Relaxed structures from a DFT study of these cases:
- a Zn vacancy near the interface of amorphous HfO2 on amorphous InGaZn4O7
- a Zn vacancy with added H near the interface of amorphous HfO2 on amorphous InGaZn4O7

They can include metastable forms and reference structures, such as a clean host or a free molecule. Learned potentials proposed many of the starting structures, and made any amorphous part.

A periodic cell (Ga11Hf40In11O157Zn43, charge +2), relaxed in r2SCAN:
262
Lattice="11 0 0 0 11 0 0 0 26.5684" pbc="T T T"
O 4.41 8.605 0.125
O 10.956 7.114 0.559
O 2.959 6.474 0.667
In 1.421 2.534 0.855
O 9.709 9.482 0.901
O 6.742 8.947 0.961
Zn 0.129 10.791 1.044
Zn 7.336 7.101 1.123
O 6.167 5.545 1.315
O 1.89 9.982 1.314
Zn 2.874 8.367 1.447
Zn 5.903 1.793 1.451
O 1.282 4.492 1.495
O 5.186 10.98 1.495
In 7.983 10.486 1.621
O 10.825 1.567 2.021
Zn 4.412 6.005 1.996
Zn 3.32 0.077 2.09
Zn 10.167 7.914 2.199
O 7.762 1.438 2.299
O 2.597 1.853 2.47
O 5.344 3.266 2.54
Zn 5.505 9.148 2.554
O 8.855 4.11 2.681
Zn 6.893 4.357 2.708
Ga 9.266 2.345 2.785
O 8.411 7.254 2.766
O 4.215 7.793 2.887
Zn 1.444 5.178 3.251
O 3.439 5.413 3.629
O 7.034 9.959 3.599
Zn 0.954 1.84 3.721
In 3.692 3.214 3.747
O 0.092 6.519 3.655
O 10.251 9.161 3.934
O 3.989 10.557 3.939
In 9.013 5.716 4.106
Zn 5.772 0.235 4.396
O 9.929 1.853 4.513
O 1.68 3.522 4.456
Zn 8.214 8.742 4.523
O 7.038 4.881 4.61
Ga 3.592 7.035 4.643
O 2.177 8.358 4.587
Ga 0.394 7.945 4.8
Zn 10.162 10.92 4.765
O 5.012 2.051 4.986
O 1.264 0.312 5.09
Ga 2.74 10.05 5.131
Zn 6.35 3.346 5.481
O 8.213 7.181 5.633
O 5.028 7.421 5.739
O 10.006 4.955 5.835
Zn 1 4.664 5.955
Zn 9.525 3.069 6.087
Zn 6.457 6.134 6.085
O 8.901 10.344 6.126
O 2.352 6.075 6.25
O 6.022 10.88 6.409
O 0.093 7.9 6.609
Ga 1.137 1.34 6.666
Zn 4.651 1.336 6.741
O 7.742 2.434 6.688
O 5.258 4.498 6.816
Zn 5.353 9.018 6.792
O 3.335 9.602 6.844
Ga 7.725 0.53 6.906
O 0.379 2.966 6.955
In 9.378 6.551 7.301
O 2.832 1.222 7.387
Zn 3.623 5.244 7.519
Zn 10.185 9.481 7.485
Zn 1.941 7.602 7.562
O 0.158 0.179 7.727
O 7.479 5.604 7.947
In 6.492 3.741 8.417
Ga 2.684 10.533 8.417
O 5.197 2.071 8.469
O 6.299 8.469 8.473
O 7.872 0.361 8.729
O 10.54 5.47 8.687
O 9.284 8.235 8.696
Zn 0.486 3.784 8.803
O 3.433 6.877 8.832
O 2.47 4.16 8.924
O 1.65 9.048 8.888
Zn 3.248 2.395 9.193
Zn 4.489 8.413 9.448
Zn 5.781 0.569 9.477
Ga 0.18 0.745 9.499
O 4.213 10.336 9.549
In 6.618 6.557 9.619
In 7.889 9.445 9.717
O 2.009 0.774 9.811
O 10.491 2.389 9.83
O 5.26 4.903 9.958
Ga 10.109 6.046 10.346
Zn 8.25 1.537 10.4
O 7.336 3.256 10.392
O 10.283 10.434 10.412
In 3.231 5.558 10.485
In 0.776 8.952 10.754
O 8.302 6.245 10.891
O 5.632 7.854 10.922
O 6.83 0.201 10.995
O 4.022 2.165 11.028
O 0.402 7.026 11.137
Zn 5.548 3.413 11.333
In 3.489 0.062 11.499
Zn 8.376 4.377 11.646
O 10.348 4.596 11.582
O 8.282 9.126 11.742
Zn 10.753 2.705 11.776
O 2.228 4.533 12.06
O 1.781 10.068 12.139
O 9.115 1.573 12.232
Zn 9.472 10.611 12.187
O 3.79 6.575 12.305
Zn 2.735 2.66 12.417
Zn 8.203 7.437 12.585
O 4.798 9.804 12.64
Ga 5.001 7.912 12.712
Zn 0.594 5.642 12.788
Zn 6.612 10.603 12.792
O 0.994 1.934 13.015
O 5.202 3.949 13.17
O 3.691 1.03 13.476
O 6.489 7.033 13.479
O 8.195 4.106 13.563
Zn 3.471 5.131 13.602
O 1.402 7.169 13.704
O 6.593 1.532 13.776
Ga 8.287 2.259 13.795
O 9.504 6.722 13.838
O 10.245 9.999 13.846
Zn 1.105 10.984 13.757
Zn 6.478 5.098 13.988
Zn 10.782 8.14 14.186
O 3.016 3.279 14.385
O 7.154 9.589 14.362
O 10.965 4.337 14.594
Zn 4.146 10.321 14.561
Hf 4.913 2.273 14.655
O 4.511 8.26 14.686
O 2.25 9.843 14.949
Hf 1.175 2.813 14.997
O 9.313 1.528 15.143
Hf 9.32 5.289 15.289
Hf 2.534 7.747 15.26
Hf 8.764 10.353 15.354
O 3.129 5.812 15.451
Hf 6.552 7.853 15.531
O 0.996 0.945 15.615
O 7.296 5.907 15.626
O 4.815 0.69 15.98
O 5.174 3.791 16.025
O 0.62 8.013 16.067
O 8.499 8.361 16.132
O 8.261 3.795 16.236
O 7.579 0.46 16.573
O 10.267 10.051 16.631
O 1.891 3.378 16.834
Hf 1.343 10.278 16.86
O 5.368 6.531 17.013
O 5.87 9.089 17.008
Hf 3.454 4.699 17.117
O 9.861 6.02 17.108
Hf 8.777 2.086 17.169
O 2.874 8.726 17.153
Hf 6.643 4.723 17.361
Hf 10.121 8.021 17.434
Hf 5.855 0.054 17.65
O 1.978 0.712 18.065
O 10.285 3.502 18.079
Hf 4.448 7.921 18.154
O 10.167 1.023 18.299
O 7.272 2.824 18.292
O 3.001 6.218 18.386
Hf 0.946 2.322 18.528
O 4.926 4.251 18.506
O 0.378 9.353 18.614
O 7.718 5.835 18.754
O 8.796 8.627 18.926
O 4.691 9.881 18.942
O 7.469 0.21 19.03
O 5.108 1.484 19.209
Hf 9.601 5.116 19.191
O 2.322 3.775 19.289
O 0.283 6.795 19.332
Hf 9.348 10.576 19.561
O 5.627 7.414 19.814
Hf 4.201 3.218 20.086
Hf 1.854 5.655 20.117
Hf 7.204 1.964 20.252
Hf 7.664 7.635 20.262
O 8.649 3.621 20.362
Hf 1.071 8.757 20.363
O 0.627 1.972 20.521
O 2.395 10.297 20.58
Hf 4.364 10.95 20.555
O 2.731 7.561 20.683
O 8.974 1.116 20.823
O 10.946 4.647 20.763
O 8.974 6.366 20.978
O 10.873 10.321 21.044
O 5.921 3.372 21.117
O 3.344 1.649 21.191
O 3.624 5.016 21.21
O 8.353 9.499 21.29
O 6.175 0.508 21.431
Hf 10.003 2.728 21.568
Hf 4.705 7.338 21.65
Hf 1.588 0.705 21.846
O 4.73 9.41 21.878
O 6.727 7.944 22.142
O 10.976 7.957 22.058
O 1.417 5.902 22.333
Hf 10.243 5.891 22.489
O 5.813 5.85 22.638
O 7.929 2.527 22.711
Hf 6.636 9.998 22.663
Hf 9.926 9.826 22.854
O 10.845 1.146 22.957
O 1.774 3.237 22.973
Hf 6.548 4.022 22.956
O 1.591 9.726 23.036
O 10.346 3.917 23.216
Hf 2.989 4.685 23.154
O 3.601 7.216 23.365
Hf 1.578 7.698 23.443
O 8.315 5.425 23.519
O 4.648 3.467 23.636
O 8.31 10.847 23.559
O 2.371 0.975 23.806
O 8.878 8.206 23.761
Hf 7.123 7.065 24.092
O 5.755 0.614 24.245
Hf 0.577 2.456 24.487
O 0.001 6.718 24.487
O 6.098 8.883 24.487
Hf 7.759 1.433 24.663
Hf 4.064 1.863 24.84
O 10.769 9.678 24.782
Zn 9.143 4.08 24.864
O 2.488 5.636 24.887
O 7.18 3.522 24.994
O 9.544 2.127 25.132
Hf 1.841 10.413 25.055
O 5.62 6.093 25.252
O 2.179 8.39 25.263
Hf 3.92 7.13 25.484
O 2.436 2.882 25.618
O 0.018 4.082 25.747
Hf 9.864 8.085 25.654
O 3.693 0.021 25.759
O 8.167 7.036 25.927
O 0.798 0.895 26.045
Hf 5.578 10.162 26.048
O 7.335 0.312 26.31
Zn 5.93 4.409 26.269
O 5.181 2.602 26.376
Hf 1.101 5.644 26.416

A periodic cell (Ga11Hf40In11O157Zn43, charge +3, net moment 1 μB), relaxed in r2SCAN:
262
Lattice="11 0 0 0 11 0 0 0 26.5684" pbc="T T T"
O 4.392 8.623 0.128
O 10.937 7.115 0.545
O 2.947 6.49 0.664
In 1.44 2.522 0.854
O 9.686 9.487 0.903
O 6.676 8.935 1.016
Zn 0.123 10.788 1.05
Zn 7.318 7.094 1.151
O 6.16 5.535 1.347
Zn 5.959 1.786 1.436
O 1.873 9.974 1.386
O 1.288 4.485 1.48
Zn 2.869 8.365 1.474
O 5.196 10.975 1.49
In 7.971 10.483 1.633
O 10.845 1.572 2.02
Zn 4.41 6.034 2.005
Zn 3.319 0.078 2.087
Zn 10.163 7.92 2.191
O 7.794 1.445 2.284
O 2.627 1.853 2.468
O 5.38 3.214 2.564
O 8.865 4.126 2.685
Zn 6.898 4.348 2.736
Zn 5.452 9.2 2.668
Ga 9.291 2.365 2.78
O 8.406 7.271 2.768
O 4.21 7.788 2.905
Zn 1.451 5.185 3.231
O 3.451 5.407 3.63
O 0.105 6.542 3.621
O 7.042 9.992 3.611
Zn 0.976 1.854 3.716
In 3.717 3.219 3.755
O 10.263 9.196 3.918
O 4.053 10.516 3.93
In 9.023 5.733 4.116
Zn 5.803 0.293 4.435
O 1.702 3.538 4.437
O 9.96 1.874 4.51
O 7.058 4.886 4.634
O 2.2 8.351 4.606
Zn 8.228 8.78 4.553
Ga 3.598 6.992 4.704
Zn 10.174 10.952 4.744
Ga 0.405 7.969 4.764
O 5.001 2.062 5.046
O 1.337 0.325 5.08
Ga 2.783 10.036 5.132
Zn 6.35 3.368 5.52
O 8.259 7.208 5.646
O 5.071 7.427 5.73
O 10.062 4.977 5.819
Zn 1.072 4.71 5.941
Zn 9.567 3.094 6.091
Zn 6.496 6.143 6.126
O 8.901 10.363 6.103
O 2.45 6.095 6.293
O 6.026 10.88 6.419
Ga 1.208 1.368 6.638
O 0.103 7.913 6.571
O 7.778 2.434 6.709
Zn 4.678 1.34 6.817
Zn 5.384 9.013 6.787
Ga 7.729 0.529 6.93
O 0.463 3.003 6.909
O 5.279 4.499 6.866
O 3.332 9.575 6.87
In 9.434 6.567 7.302
Zn 10.243 9.545 7.386
O 2.85 1.216 7.474
Zn 2.013 7.704 7.508
O 0.121 0.291 7.674
Zn 3.707 5.296 7.7
O 7.547 5.611 7.923
In 6.549 3.719 8.436
O 6.351 8.406 8.428
Ga 2.683 10.503 8.465
O 5.231 2.041 8.551
O 7.787 0.299 8.746
Zn 0.57 3.799 8.732
O 10.526 5.421 8.67
O 9.459 8.342 8.749
O 1.492 9.113 8.825
O 3.424 6.979 8.908
O 2.483 4.245 9.027
Zn 3.321 2.483 9.23
Ga 0.214 0.85 9.434
Zn 4.611 8.408 9.516
Zn 5.842 0.526 9.568
In 6.643 6.502 9.623
O 4.224 10.316 9.59
O 10.569 2.495 9.81
In 7.829 9.349 9.783
O 2.014 0.759 9.879
O 5.312 4.91 9.875
In 0.063 8.787 10.348
Zn 8.281 1.432 10.405
O 7.323 3.137 10.416
Ga 10.173 5.829 10.39
O 10.196 10.711 10.385
In 2.673 5.918 10.578
O 8.355 6.112 10.857
O 0.641 6.867 10.871
O 5.934 8.012 10.946
O 4.009 2.166 11.076
O 6.984 10.945 11.072
Zn 5.468 3.532 11.284
In 3.395 0.075 11.477
O 9.012 8.775 11.507
Zn 8.33 4.264 11.655
O 10.323 4.509 11.69
Zn 10.745 2.614 11.767
O 1.525 10.03 11.921
O 2.147 4.628 12.164
Zn 9.412 10.588 12.196
O 9.089 1.56 12.274
Zn 2.667 2.766 12.335
O 3.664 6.822 12.313
Zn 8.245 7.345 12.521
O 4.722 9.874 12.63
Ga 5.073 7.967 12.655
Zn 6.498 10.76 12.924
O 1.011 1.894 13.003
Zn 0.46 5.474 13.019
O 5.178 4.018 13.161
O 6.539 7.048 13.447
O 3.673 0.959 13.501
Zn 3.546 5.192 13.516
O 8.181 4.097 13.591
O 1.331 7.197 13.604
O 6.569 1.584 13.78
Ga 8.297 2.259 13.839
O 9.579 6.643 13.806
Zn 0.999 10.993 13.756
O 10.221 10.022 13.855
Zn 6.494 5.114 13.99
Zn 10.707 8.172 14.181
O 3.035 3.137 14.335
O 7.247 9.596 14.302
O 10.949 4.295 14.645
Zn 4.132 10.291 14.626
Hf 4.907 2.311 14.692
O 4.589 8.293 14.675
O 2.192 9.808 14.817
Hf 1.192 2.773 15.018
O 9.317 1.523 15.183
Hf 2.606 7.75 15.216
Hf 9.3 5.278 15.333
O 3.116 5.789 15.365
Hf 8.821 10.323 15.415
Hf 6.596 7.877 15.513
O 7.295 5.924 15.631
O 0.985 0.956 15.657
O 0.656 7.737 15.914
O 4.809 0.686 15.975
O 5.173 3.804 16.018
O 8.547 8.341 16.128
O 8.23 3.789 16.246
O 7.606 0.422 16.614
O 10.415 9.925 16.57
O 1.928 3.399 16.814
Hf 1.431 10.319 16.86
O 5.329 6.511 16.994
O 2.941 8.732 17.011
O 5.915 9.077 17.019
Hf 3.45 4.761 17.106
O 9.825 5.996 17.131
Hf 8.786 2.089 17.198
Hf 6.635 4.724 17.381
Hf 10.239 7.976 17.446
Hf 5.853 0.054 17.66
O 2.009 0.728 18.104
O 10.272 3.488 18.077
Hf 4.458 7.916 18.138
O 10.149 0.972 18.298
O 7.258 2.817 18.305
O 2.978 6.263 18.377
Hf 0.934 2.316 18.527
O 4.902 4.259 18.492
O 0.629 9.216 18.512
O 7.694 5.844 18.758
O 8.907 8.618 18.933
O 4.64 9.892 18.908
O 7.406 0.199 19.073
O 5.092 1.495 19.208
Hf 9.588 5.113 19.192
O 2.288 3.792 19.288
O 0.227 6.739 19.274
Hf 9.277 10.613 19.587
O 5.621 7.43 19.799
Hf 4.172 3.23 20.076
Hf 1.806 5.65 20.128
Hf 7.674 7.645 20.244
Hf 7.169 1.983 20.277
O 8.619 3.624 20.381
Hf 1.083 8.786 20.366
O 0.598 1.986 20.515
Hf 4.347 10.961 20.542
O 2.387 10.308 20.608
O 2.688 7.556 20.714
O 10.921 4.652 20.768
O 8.926 1.121 20.862
O 8.935 6.359 20.996
O 10.843 10.323 20.998
O 5.886 3.391 21.124
O 3.324 1.662 21.174
O 3.598 5.024 21.203
O 8.322 9.494 21.279
O 6.135 0.521 21.451
Hf 9.977 2.736 21.574
Hf 4.693 7.326 21.641
Hf 1.568 0.732 21.837
O 4.717 9.402 21.851
O 10.956 7.939 22.032
O 6.712 7.935 22.131
O 1.387 5.884 22.338
Hf 10.206 5.891 22.513
Hf 6.615 9.987 22.646
O 7.885 2.529 22.744
O 5.778 5.853 22.662
Hf 9.93 9.8 22.84
O 10.835 1.152 22.962
O 1.774 3.216 22.981
Hf 6.519 4.023 22.973
O 1.489 9.729 23.018
O 10.321 3.919 23.217
Hf 2.968 4.68 23.15
O 3.585 7.228 23.358
Hf 1.561 7.689 23.42
O 4.627 3.465 23.641
O 8.269 5.398 23.581
O 8.298 10.814 23.557
O 8.882 8.161 23.733
O 2.399 0.94 23.777
Hf 7.095 7.068 24.079
O 5.726 0.607 24.259
Hf 0.549 2.473 24.489
O 10.993 6.721 24.481
O 6.069 8.887 24.479
Hf 7.757 1.408 24.647
Hf 4.03 1.85 24.802
O 10.727 9.691 24.794
Zn 9.121 4.071 24.887
O 2.478 5.641 24.884
O 7.122 3.481 25.038
Hf 1.803 10.417 25.026
O 9.516 2.128 25.142
O 2.169 8.409 25.239
O 5.601 6.103 25.27
Hf 3.9 7.142 25.477
O 2.434 2.873 25.613
Hf 9.847 8.087 25.649
O 0.003 4.089 25.742
O 3.656 0.036 25.783
O 8.11 7.118 25.949
O 0.787 0.894 26.038
Hf 5.541 10.182 26.023
O 7.309 0.292 26.316
Zn 5.908 4.436 26.294
O 5.193 2.613 26.371
Hf 1.092 5.646 26.414

A periodic cell (Ga11Hf40In11O157Zn43, charge +1, net moment 1 μB), relaxed in r2SCAN:
262
Lattice="11 0 0 0 11 0 0 0 26.5684" pbc="T T T"
O 4.391 8.6 0.127
O 10.941 7.103 0.548
O 2.949 6.472 0.675
In 1.434 2.513 0.865
O 9.715 9.478 0.881
O 6.739 8.961 0.959
Zn 7.344 7.112 1.135
Zn 0.136 10.782 1.058
O 6.165 5.557 1.331
O 1.89 9.98 1.345
Zn 5.925 1.785 1.459
O 1.274 4.478 1.496
Zn 2.882 8.369 1.484
O 5.17 10.996 1.498
In 7.992 10.479 1.619
O 10.835 1.563 2.023
Zn 4.419 6.024 2.011
Zn 3.321 0.072 2.128
Zn 10.172 7.915 2.198
O 7.785 1.433 2.296
O 2.61 1.857 2.484
O 5.353 3.258 2.532
Zn 5.527 9.138 2.574
O 8.864 4.113 2.692
Zn 6.895 4.365 2.726
Ga 9.279 2.352 2.794
O 8.427 7.255 2.77
O 4.22 7.798 2.904
Zn 1.458 5.179 3.246
O 3.45 5.412 3.636
O 0.117 6.533 3.642
O 7.046 9.969 3.604
Zn 0.968 1.853 3.726
In 3.72 3.215 3.763
O 10.27 9.186 3.922
O 4 10.568 3.974
In 9.027 5.728 4.12
Zn 5.784 0.249 4.408
O 9.956 1.869 4.521
O 1.707 3.533 4.458
Zn 8.234 8.767 4.548
O 7.057 4.894 4.629
O 2.196 8.356 4.586
Ga 3.598 7.008 4.692
Ga 0.406 7.964 4.785
Zn 10.178 10.936 4.782
O 5.041 2.068 5.018
O 1.289 0.308 5.08
Ga 2.755 10.037 5.158
Zn 6.375 3.371 5.519
O 8.272 7.204 5.647
O 5.069 7.417 5.726
O 10.06 4.973 5.83
Zn 1.068 4.718 5.956
Zn 9.569 3.091 6.105
Zn 6.501 6.142 6.129
O 8.906 10.341 6.127
O 2.44 6.104 6.296
O 6.016 10.87 6.402
Ga 1.199 1.372 6.631
O 0.134 7.93 6.599
O 7.781 2.422 6.709
Zn 4.707 1.365 6.795
Zn 5.385 9.003 6.782
Ga 7.721 0.508 6.925
O 0.466 3.008 6.927
O 5.272 4.481 6.866
O 3.295 9.516 6.886
In 9.428 6.582 7.318
O 2.873 1.175 7.37
Zn 2.018 7.739 7.545
Zn 10.254 9.536 7.477
O 0.104 0.307 7.669
Zn 3.705 5.309 7.673
O 7.541 5.599 7.923
In 6.538 3.717 8.446
O 6.352 8.408 8.409
Ga 2.696 10.531 8.447
O 5.22 2.031 8.558
O 7.753 0.299 8.74
O 10.52 5.424 8.677
O 9.418 8.294 8.741
Zn 0.572 3.815 8.752
O 3.442 6.998 8.89
O 1.491 9.168 8.886
O 2.498 4.247 9.022
Zn 3.324 2.479 9.252
Ga 0.216 0.863 9.433
Zn 4.645 8.423 9.512
Zn 5.838 0.517 9.599
In 6.66 6.519 9.62
O 4.211 10.322 9.603
O 2.036 0.86 9.789
O 10.558 2.507 9.82
In 7.896 9.35 9.803
O 5.339 4.91 9.888
O 10.127 10.729 10.321
Zn 8.319 1.434 10.382
O 7.343 3.139 10.422
Ga 10.202 5.928 10.382
In 2.725 5.902 10.568
In 0.277 8.92 10.613
O 0.705 6.899 10.841
O 8.374 6.148 10.863
O 6.022 8.074 10.932
O 4.036 2.136 11.096
O 7.029 10.951 11.079
Zn 5.481 3.525 11.298
In 3.287 0.03 11.477
O 9.105 8.787 11.549
Zn 8.373 4.292 11.627
O 10.358 4.578 11.686
Zn 10.754 2.673 11.768
O 1.494 10.071 11.998
O 2.167 4.606 12.158
O 3.852 6.686 12.195
Zn 9.447 10.628 12.199
O 9.112 1.59 12.277
Zn 2.7 2.756 12.341
Zn 8.266 7.38 12.539
Ga 5.087 7.958 12.621
O 4.703 9.861 12.612
Zn 6.463 10.765 12.899
O 1.011 1.896 12.989
Zn 0.526 5.535 13.008
O 5.18 3.987 13.187
O 6.551 7.054 13.439
O 3.669 0.931 13.508
Zn 3.555 5.214 13.507
O 8.191 4.108 13.571
O 1.343 7.175 13.662
Zn 1.066 10.927 13.708
O 6.575 1.581 13.787
Ga 8.297 2.272 13.833
Zn 6.501 5.122 13.947
O 9.533 6.674 13.878
O 10.207 10.029 13.883
Zn 10.749 8.162 14.188
O 3.013 3.105 14.348
O 7.167 9.591 14.289
O 10.946 4.285 14.635
Zn 4.136 10.242 14.635
Hf 4.895 2.292 14.694
O 4.52 8.229 14.652
O 2.212 9.783 14.859
Hf 1.156 2.738 14.984
O 9.325 1.549 15.184
Hf 2.503 7.681 15.19
Hf 9.294 5.265 15.323
O 3.094 5.739 15.39
Hf 8.749 10.338 15.37
O 1.001 0.849 15.54
Hf 6.534 7.847 15.502
O 7.271 5.902 15.622
O 4.79 0.674 15.978
O 5.133 3.768 16.049
O 0.64 7.979 16.092
O 8.467 8.361 16.12
O 8.207 3.783 16.252
O 7.543 0.474 16.552
O 10.25 10.025 16.633
O 1.88 3.331 16.794
Hf 1.322 10.21 16.825
O 5.342 6.528 16.995
O 5.857 9.094 16.981
Hf 3.41 4.691 17.114
O 9.822 6.025 17.118
O 2.9 8.745 17.075
Hf 8.742 2.078 17.203
Hf 6.616 4.729 17.377
Hf 10.108 8.025 17.428
Hf 5.839 0.054 17.651
O 1.909 0.701 18.001
O 10.279 3.526 18.061
Hf 4.43 7.92 18.128
O 10.131 1.044 18.324
O 7.239 2.838 18.32
O 2.961 6.233 18.349
Hf 0.897 2.313 18.529
O 4.89 4.264 18.504
O 0.388 9.336 18.604
O 7.692 5.829 18.76
O 8.787 8.63 18.929
O 4.678 9.874 18.933
O 7.459 0.231 19.019
O 5.076 1.478 19.197
O 2.304 3.781 19.246
Hf 9.586 5.114 19.192
O 0.258 6.791 19.331
Hf 9.332 10.59 19.565
O 5.608 7.42 19.802
Hf 4.179 3.217 20.079
Hf 1.827 5.649 20.11
Hf 7.194 1.965 20.279
Hf 7.649 7.638 20.266
O 8.641 3.612 20.368
Hf 1.055 8.75 20.361
O 0.619 1.972 20.522
Hf 4.345 10.946 20.546
O 2.376 10.3 20.55
O 10.939 4.641 20.749
O 2.715 7.556 20.662
O 8.951 1.097 20.857
O 8.953 6.362 20.985
O 10.86 10.319 21.041
O 5.895 3.377 21.113
O 3.324 1.644 21.184
O 3.593 5.006 21.189
O 8.329 9.491 21.285
O 6.149 0.502 21.426
Hf 9.989 2.718 21.574
Hf 4.684 7.339 21.641
Hf 1.574 0.69 21.844
O 4.701 9.411 21.875
O 6.698 7.946 22.141
O 10.957 7.959 22.053
O 1.397 5.905 22.325
Hf 10.226 5.88 22.496
O 5.769 5.847 22.629
O 7.888 2.529 22.714
Hf 6.604 9.997 22.672
Hf 9.892 9.809 22.841
O 10.845 1.15 22.959
O 1.786 3.251 23.005
Hf 6.528 4.026 22.961
O 1.612 9.72 23.02
O 10.329 3.919 23.204
Hf 2.99 4.7 23.153
O 3.574 7.213 23.357
Hf 1.552 7.699 23.442
O 8.271 5.399 23.536
O 4.634 3.461 23.636
O 8.288 10.835 23.561
O 8.858 8.188 23.745
O 2.372 0.968 23.795
Hf 7.099 7.061 24.089
O 5.737 0.607 24.237
Hf 0.573 2.459 24.49
O 10.977 6.704 24.475
O 6.078 8.881 24.491
Hf 7.749 1.428 24.659
O 10.763 9.653 24.747
Hf 4.044 1.842 24.807
Zn 9.139 4.082 24.872
O 2.474 5.631 24.892
O 7.138 3.502 25.02
Hf 1.833 10.407 25.046
O 9.527 2.129 25.118
O 5.595 6.091 25.245
O 2.155 8.384 25.264
Hf 3.898 7.135 25.49
O 2.453 2.857 25.641
Hf 9.847 8.074 25.65
O 0.018 4.076 25.741
O 3.68 0.015 25.755
O 8.154 7.031 25.916
O 0.788 0.881 26.034
Hf 5.569 10.152 26.076
O 7.322 0.321 26.312
Zn 5.927 4.441 26.296
O 5.215 2.611 26.359
Hf 1.098 5.636 26.427
